Crystal record: KAlF4 (I-4m2)

KAlF4 was derived from CsGaF4 (I-4m2; itself a randomly generated crystal) by replacing Cs by K, then replacing Ga by Al.

Method
We optimised the atoms and lattice with plane-wave PBE in our DFT code, keeping the symmetry. We then ran G0W0@PBE (VASP) and the hybrid HSE03 (VASP) on the result. For comparison we relaxed it with the machine-learned potential PET-MAD-S 1.6.

Computing times, on virtual CPUs of a shared Intel Xeon (Granite Rapids) server
Method | k-points | One run
PBE (our DFT code) | 7×7×7 | 21 s on 1 CPU
revTPSS (VASP) | 7×7×7 | not given
HSE03 (VASP) | 4×4×4 | not given
G0W0@PBE (VASP) | 3×3×3 | not given
PET-MAD-S 1.6 | n/a | under 1 s on 1 CPU
One run is the wall time to compute the 6-atom cell from scratch, at fixed geometry with those k-points, plus any analysis of its bands, orbitals and charges, which differs between methods.

The G0W0@PBE gap is rough, as its k-mesh is coarse.

Structure
The crystal is tetragonal (I-4m2). Its primitive cell in extended XYZ format, in Å:
6
Lattice="-3.6575 3.6575 1.8818 3.6575 -3.6575 1.8818 3.6575 3.6575 -1.8818" pbc="T T T"
F 0 1.472 1.023
F 3.657 2.185 -0.859
F 1.472 0 2.741
F 2.185 3.657 0.859
Al 0 0 1.882
K 3.657 0 0.941

K has 8 F at 2.83 to 2.94 Å; Al has 4 F at 1.70 Å.

Properties
Property | Method and value
Band gap (eV) | PBE gives 6.43, G0W0@PBE gives 10.73, HSE03 gives 8.31
Formation energy (eV/atom) | PBE gives −3.258, PET-MAD-S 1.6 gives −3.534
Volume per atom (Å³) | PBE gives 16.78, PET-MAD-S 1.6 gives 15.27
Mean static permittivity | PBE gives 6.4
Bulk modulus (GPa) | PBE gives 18, PET-MAD-S 1.6 gives 27
Harmonic-mean electron mass (m_e) | PBE gives 0.595
Harmonic-mean hole mass (m_e) | PBE gives 4.20

In PBE the gap is direct; the valence edge is mainly F p; the conduction edge is mainly K s.

Stability
At 0 K, PBE finds a vibration that is very soft or unstable, though PBE in the program Quantum ESPRESSO finds no imaginary vibration at the zone centre.